Relaxed surfaces of Sc3AlO6 (R-3)

Miller indices refer to the conventional cell with roughly a = 8.8 Å, c = 10.2 Å. A slab's termination, or an adsorbate's site, needn't be the most stable one. Unless it was free, the lattice is the bulk crystal's, which may come from another functional.

A (21-34) slab (12 Al, 72 O and 36 Sc atoms), relaxed in r2SCAN+rVV10:
120
Lattice="6.025 0 0 0.4135 19.2434 0 0 0 25.1741" pbc="T T F"
O 4.007 9.495 7.505
O 5.315 11.671 7.611
Sc 4.194 2.714 7.737
O 1.329 18.855 7.666
O 2.307 2.141 7.826
O 5.649 4.206 7.757
O 2.334 6.38 7.847
Sc 3.306 11.521 7.887
O 5.909 15.575 7.878
Sc 0.388 6.015 7.953
Al 5.714 9.939 8.019
O 3.367 13.503 7.954
Al 2.592 0.188 8.12
O 4.354 0.796 8.109
O 0.245 8.101 8.114
Sc 2.427 8.455 8.109
O 3.449 17.655 8.132
O 1.531 10.348 8.215
Sc 5.46 13.655 8.246
Sc 1.441 16.865 8.269
Sc 4.467 16.401 9.223
Sc 5.918 0.305 9.256
O 3.728 3.788 9.428
O 5.096 6.038 9.535
O 1.002 13.152 9.525
O 2.452 15.64 9.605
Sc 3.046 5.78 9.656
Al 2.8 13.797 9.735
O 6.212 17.536 9.743
O 1.995 0.531 9.826
Sc 2.026 2.636 9.806
Al 5.508 4.195 9.762
O 5.516 9.983 9.842
O 5.975 2.408 9.922
O 3.128 7.937 9.897
O 3.205 11.832 9.926
O 1.266 4.75 9.981
O 4.628 14.311 10.041
Sc 5.282 7.986 10.181
Sc 1.201 11.174 10.229
O 4.054 17.246 11.173
O 4.948 0.243 11.257
Sc 4.195 10.723 11.307
Sc 6.139 13.914 11.343
O 0.789 7.494 11.411
Sc 3.296 19.198 11.524
O 5.313 4.277 11.634
O 2.196 9.955 11.571
O 2.275 13.979 11.605
Al 5.839 17.668 11.588
O 2.93 2.184 11.65
Al 2.595 8.09 11.728
O 5.954 11.841 11.713
Sc 2.384 16.12 11.702
O 2.987 6.165 11.779
Sc 5.059 2.185 11.876
O 4.418 8.653 11.996
O 6.318 15.877 11.96
O 1.615 18.088 12.044
Sc 0.981 5.46 12.067
Sc 4.01 4.966 13.107
O 3.789 11.581 13.13
O 0.573 1.772 13.178
O 5.112 13.792 13.215
Sc 5.957 8.241 13.298
Al 2.396 2.335 13.446
O 2.004 4.26 13.395
O 5.703 6.148 13.54
O 2.062 8.241 13.524
Sc 3.02 13.548 13.473
O 5.475 17.828 13.461
O 2.795 0.47 13.603
Sc 2.109 10.471 13.65
Al 5.591 12 13.586
O 3.13 15.69 13.569
O 4.202 2.931 13.763
Sc 5.29 15.755 13.831
O 6.068 10.182 13.917
Sc 1.209 18.945 13.867
O 1.351 12.423 14.001
Sc 4.204 18.495 14.945
Sc 5.734 2.439 14.993
O 0.777 15.357 15.133
O 3.725 5.675 15.194
O 2.2 17.837 15.248
O 5.5 0.442 15.333
O 1.863 2.489 15.277
O 5.042 8.017 15.252
O 2.997 9.894 15.349
Al 5.509 6.23 15.412
Sc 2.965 7.79 15.368
O 5.218 12.133 15.431
Al 2.605 15.872 15.439
Sc 1.945 4.645 15.518
O 5.92 4.387 15.639
O 2.953 14.028 15.569
O 4.403 16.517 15.649
O 1.264 6.638 15.746
Sc 5.098 10.12 15.918
Sc 0.938 13.268 15.951
Sc 3.964 12.804 16.905
Sc 5.97 16.013 16.928
O 3.461 0.077 16.959
O 1.956 12.013 17.042
Sc 2.564 1.97 17.065
O 4.747 2.324 17.06
O 0.637 9.629 17.065
Al 2.399 10.238 17.054
Al 5.302 0.487 17.155
Sc 4.603 4.411 17.221
O 2.038 16.166 17.221
O 2.658 4.046 17.327
O 2.685 8.284 17.348
O 5.521 14.094 17.296
Sc 2.099 18.147 17.287
O 5.367 6.22 17.417
Sc 0.797 7.711 17.437
O 4.075 10.814 17.508
O 6.115 17.997 17.563
O 0.984 0.931 17.669

A (11-20) slab (12 Al, 72 O and 36 Sc atoms), relaxed in r2SCAN+rVV10 with the first 46 atoms held:
120
Lattice="8.3731 0 0 0.5951 12.0353 0 0 0 27.8984" pbc="T T F"
Sc 5.125 3.427 11.644
Sc 5.423 9.445 11.644
O 5.539 5.484 11.783
O 5.836 11.502 11.783
O 1.065 2.568 11.936
O 1.363 8.586 11.936
Sc 2.723 1.487 12.439
Sc 3.02 7.504 12.439
Sc 1.761 4.531 12.493
Sc 2.059 10.549 12.493
O 3.419 3.449 12.996
O 3.717 9.467 12.996
O 7.319 0.534 13.148
O 7.616 6.551 13.148
Sc 7.732 2.59 13.287
Sc 8.029 8.608 13.287
O 5.924 3.471 13.645
O 6.222 9.489 13.645
O 1.641 0.253 13.715
O 1.939 6.271 13.715
Sc 5.815 5.637 13.837
Sc 6.113 11.655 13.837
O 4.231 1.198 13.982
O 4.528 7.216 13.982
O 0.403 4.21 14.065
O 0.701 10.228 14.065
Al 0 0 14.632
Al 4.335 3.009 14.632
Al 0.298 6.018 14.632
Al 4.633 9.026 14.632
O 8.268 1.807 15.199
O 8.565 7.825 15.199
O 4.44 4.819 15.282
O 4.738 10.837 15.282
Sc 2.855 0.381 15.427
Sc 3.153 6.398 15.427
O 7.03 5.764 15.549
O 7.327 11.782 15.549
O 2.747 2.547 15.618
O 3.044 8.564 15.618
Sc 0.939 3.427 15.977
Sc 1.236 9.445 15.977
O 1.352 5.484 16.116
O 1.65 11.502 16.116
O 5.252 2.568 16.268
O 5.549 8.586 16.268
O 7.217 11.969 7.015
O 5.039 2.704 7.698
O 5.476 8.762 7.679
Sc 6.726 1.482 8.118
Sc 6.281 10.693 8.151
Sc 5.834 4.383 8.341
Sc 7.048 7.837 8.407
O 7.455 3.493 8.725
O 3.025 0.508 8.831
O 3.362 6.557 8.816
O 7.77 9.58 8.86
Sc 3.443 2.487 8.993
Sc 3.808 8.596 8.983
O 1.757 3.544 9.263
O 6.106 6.277 9.301
O 2.079 9.555 9.298
O 5.752 0.337 9.445
Sc 1.708 5.603 9.53
O 0.356 7.196 9.542
Sc 1.962 11.628 9.521
O 8.396 1.172 9.556
O 4.518 4.223 9.806
O 4.856 10.247 9.77
Al 0.166 3.01 10.195
Al 4.449 6.044 10.286
Al 0.522 9.065 10.265
Al 4.735 12.025 10.308
O 4.383 7.828 10.85
O 4.045 1.814 10.872
O 0.274 4.827 10.952
O 0.571 10.85 10.993
Sc 7.049 0.394 11.089
Sc 7.358 6.364 11.109
O 2.829 5.784 11.228
O 3.108 11.793 11.235
O 6.939 2.539 11.284
O 7.228 8.498 11.258
Sc 6.899 1.521 16.717
Sc 5.9 4.58 16.805
Sc 7.234 7.476 16.781
Sc 6.223 10.54 16.774
O 7.551 3.443 17.233
O 7.875 9.496 17.28
O 3.513 6.577 17.479
O 3.075 0.489 17.669
Sc 3.507 2.615 17.711
Sc 3.845 8.569 17.662
O 5.939 0.251 18.012
O 1.68 3.405 18.016
O 2.019 9.504 18
O 6.167 6.282 18.05
Sc 1.851 11.64 18.115
O 0.082 1.239 18.318
O 0.393 7.303 18.349
O 4.671 4.172 18.376
Sc 1.695 5.608 18.389
O 4.89 10.322 18.394
Al 8.37 3.127 18.826
Al 8.733 9.118 18.859
Al 4.409 0.116 18.954
Al 4.459 6.106 19.153
O 4.198 1.828 19.527
O 8.436 4.801 19.479
O 4.583 7.936 19.513
O 8.905 10.863 19.539
Sc 7.065 0.387 19.729
Sc 7.308 6.381 19.719
O 2.915 5.62 19.837
O 7.059 2.476 20.002
O 7.415 8.574 20.043
Sc 5.322 3.467 20.118
Sc 5.687 9.455 20.096
O 5.925 11.49 20.418
O 5.678 5.419 20.454

A (10-11) slab (8 Al, 48 O and 24 Sc atoms), relaxed in r2SCAN+rVV10 with the first 34 atoms held:
80
Lattice="8.3731 0 0 0 8.6656 0 0 0 26.9353" pbc="T T F"
Sc 0.046 1.345 11.527
O 6.713 2.696 11.505
O 0.845 3.346 11.483
Sc 4.233 5.677 11.527
O 2.526 7.029 11.505
O 5.031 7.679 11.483
Al 3.443 0 11.946
Al 7.629 4.333 11.946
O 1.854 0.986 12.408
O 4.359 1.636 12.386
Sc 2.653 2.988 12.364
O 6.04 5.319 12.408
O 0.172 5.969 12.386
Sc 6.839 7.321 12.364
O 7.375 0.567 13.147
O 3.188 4.899 13.147
Sc 6.017 2.139 13.468
Sc 1.83 6.472 13.468
O 7.524 3.683 13.756
O 3.338 8.016 13.756
O 2.239 2.849 14.421
O 6.426 7.182 14.421
Sc 1.963 0.795 14.574
Sc 6.149 5.128 14.574
O 4.935 3.416 14.701
O 0.748 7.749 14.701
Al 7.48 0 14.954
Al 3.294 4.333 14.954
O 5.839 0.917 15.208
O 1.653 5.25 15.208
Sc 0.438 3.538 15.335
Sc 4.625 7.871 15.335
O 0.162 1.484 15.488
O 4.348 5.816 15.488
O 0.067 4.872 7.626
Sc 1.607 6.345 7.636
O 3.151 7.828 7.739
O 2.544 2.871 8.444
O 6.568 7.203 8.359
Sc 2.2 0.804 8.621
Sc 6.549 5.207 8.567
O 0.76 7.741 8.633
O 5.303 3.534 8.674
Sc 0.743 3.6 9.145
Al 3.675 4.204 9.099
Sc 4.738 7.812 9.145
Al 7.552 8.574 9.087
O 2.09 5.287 9.221
O 6.028 0.774 9.277
O 0.306 1.497 9.303
O 4.598 5.801 9.441
O 3.435 0.627 10.12
O 7.739 4.972 10.166
Sc 5.146 2.174 10.327
Sc 0.866 6.506 10.517
O 3.75 3.744 10.817
O 7.947 8.088 10.809
O 3.312 0.716 16.08
O 7.474 4.99 16.051
Sc 4.758 2.215 16.369
Sc 0.684 6.57 16.559
O 3.353 3.714 16.723
O 7.576 8.124 16.78
O 2.364 7.046 17.485
Sc 8.157 1.312 17.605
O 6.356 2.816 17.633
O 0.431 3.369 17.622
O 4.737 7.723 17.593
Al 3.079 0.007 17.745
Sc 3.901 5.59 17.741
Al 7.309 4.543 17.769
O 1.59 0.945 18.281
Sc 2.359 2.99 18.33
O 8.185 6.028 18.326
O 4.034 1.535 18.435
O 5.805 5.336 18.398
Sc 6.595 7.322 18.367
O 6.823 0.641 19.203
O 3.225 4.394 19.248
Sc 5.614 2.132 19.289

A (21-34) slab (18 Al, 108 O and 54 Sc atoms), relaxed in r2SCAN+rVV10 with the first 60 atoms held:
180
Lattice="6.025 0 0 0.4135 19.2434 0 0 0 30.823" pbc="T T F"
Sc 3.992 4.996 13.099
O 3.812 11.549 13.107
Sc 5.926 8.202 13.205
O 5.131 13.78 13.201
O 0.579 1.761 13.26
O 1.998 4.234 13.396
Sc 3.056 13.52 13.421
Al 2.392 2.353 13.529
O 5.739 6.136 13.548
O 2.059 8.281 13.483
Al 5.611 11.975 13.529
O 5.484 17.813 13.509
Sc 2.142 10.43 13.636
O 3.139 15.668 13.574
O 2.787 0.472 13.661
O 4.206 2.945 13.797
O 6.092 10.169 13.856
Sc 5.297 15.747 13.852
O 1.386 12.4 13.95
Sc 1.206 18.954 13.958
O 3.605 5.829 14.99
Sc 4.199 18.52 14.982
Sc 5.719 2.483 15.088
O 4.924 8.061 15.084
O 0.786 15.285 15.143
Sc 2.849 7.8 15.304
O 2.204 17.758 15.279
O 5.532 0.417 15.431
O 1.852 2.562 15.366
Al 5.405 6.255 15.412
O 5.277 12.094 15.392
Al 2.599 15.877 15.412
Sc 1.935 4.71 15.519
O 2.932 9.949 15.457
O 2.994 13.996 15.544
O 5.885 4.45 15.739
Sc 5.09 10.028 15.735
O 4.412 16.469 15.68
O 1.179 6.681 15.833
Sc 0.999 13.234 15.841
O 3.398 0.11 16.873
Sc 3.992 12.8 16.865
O 4.717 2.341 16.967
O 0.579 9.565 17.026
Sc 5.926 16.007 16.971
Sc 2.642 2.081 17.187
O 1.998 12.038 17.162
O 2.059 16.086 17.249
Al 5.198 0.536 17.294
O 2.726 4.229 17.34
O 5.071 6.374 17.275
Al 2.392 10.157 17.294
O 5.739 13.941 17.314
O 2.787 8.277 17.427
Sc 2.142 18.234 17.402
Sc 4.883 4.308 17.618
O 4.206 10.749 17.563
O 6.092 17.974 17.622
O 0.973 0.961 17.716
Sc 0.792 7.515 17.724
O 4.011 9.493 7.471
O 5.315 11.678 7.591
Sc 4.171 2.703 7.74
O 1.321 18.863 7.704
O 5.642 4.178 7.758
O 2.335 6.361 7.818
O 2.291 2.129 7.855
Sc 0.392 5.977 7.948
Sc 3.309 11.528 7.853
O 3.368 13.511 7.936
O 5.907 15.593 7.891
Al 5.716 9.938 7.984
O 4.35 0.801 8.149
O 0.244 8.086 8.094
Sc 2.425 8.443 8.063
Al 2.585 0.191 8.155
O 1.531 10.342 8.173
Sc 5.458 13.672 8.232
O 3.448 17.662 8.15
Sc 1.439 16.881 8.292
Sc 4.471 16.419 9.249
Sc 5.914 0.315 9.302
O 3.727 3.775 9.44
O 5.09 6.023 9.519
O 1.006 13.162 9.504
Sc 3.042 5.765 9.634
O 2.455 15.649 9.619
Al 2.803 13.808 9.718
Al 5.506 4.172 9.774
O 5.518 9.98 9.806
O 6.217 17.541 9.781
O 1.998 0.523 9.865
Sc 2.035 2.619 9.854
O 3.121 7.93 9.852
O 3.203 11.831 9.893
O 5.988 2.399 9.971
O 1.262 4.746 9.963
O 4.631 14.311 10.032
Sc 5.28 7.974 10.12
Sc 1.2 11.177 10.19
O 4.057 17.251 11.205
O 4.948 0.246 11.308
Sc 4.194 10.717 11.253
Sc 6.151 13.926 11.325
O 0.779 7.485 11.375
O 2.196 9.956 11.532
O 5.317 4.277 11.639
O 2.285 13.971 11.591
Al 5.845 17.68 11.635
Sc 3.289 19.211 11.58
O 2.929 2.176 11.7
Al 2.584 8.087 11.672
O 5.95 11.842 11.671
Sc 2.386 16.138 11.717
O 2.973 6.173 11.754
Sc 5.072 2.184 11.95
O 4.404 8.649 11.937
O 6.321 15.874 11.978
Sc 0.982 5.428 12.067
O 1.619 18.089 12.098
O 3.579 13.665 18.725
Sc 3.802 7.082 18.756
O 4.902 15.88 18.846
O 0.38 3.861 18.886
Sc 5.737 10.326 18.873
O 1.812 6.337 19.07
O 1.855 10.334 19.123
Sc 2.812 15.616 19.106
O 4.859 0.668 19.152
Al 2.201 4.424 19.152
O 5.492 8.233 19.184
Sc 1.909 12.543 19.243
Al 5.378 14.074 19.188
O 2.913 17.782 19.232
O 2.588 2.554 19.291
O 4.005 5.026 19.448
O 5.862 12.264 19.515
Sc 5.072 17.828 19.498
Sc 0.59 1.793 19.57
O 1.141 14.502 19.618
Sc 3.585 1.333 20.633
Sc 5.53 4.536 20.703
O 0.567 17.443 20.791
O 1.581 0.679 20.93
O 3.522 7.764 20.86
O 4.821 10.111 20.852
O 5.291 2.53 21.017
O 1.663 4.58 20.971
Al 5.304 8.339 21.049
Sc 2.749 9.892 20.969
O 2.786 11.988 20.958
O 5.006 14.213 21.042
Al 2.395 17.946 21.105
Sc 1.743 6.745 21.189
O 2.742 16.105 21.204
O 5.72 6.487 21.304
O 4.191 18.592 21.319
O 1.058 8.735 21.383
Sc 4.896 12.196 21.521
Sc 0.727 15.335 21.574
Sc 3.759 14.873 22.531
Sc 5.765 18.082 22.591
O 3.253 2.168 22.65
O 4.54 4.424 22.729
O 0.434 11.709 22.674
Al 2.199 12.319 22.668
O 1.75 14.092 22.673
Al 5.093 2.572 22.839
Sc 2.359 4.068 22.76
Sc 4.392 6.534 22.875
O 5.316 16.161 22.932
O 1.83 18.242 22.887
Sc 1.476 0.982 22.97
O 2.45 6.149 23.005
O 2.493 10.382 22.968
O 5.167 8.332 23.065
Sc 0.613 9.807 23.083
O 3.877 12.891 23.119
O 5.494 0.832 23.232
O 0.774 3.017 23.352
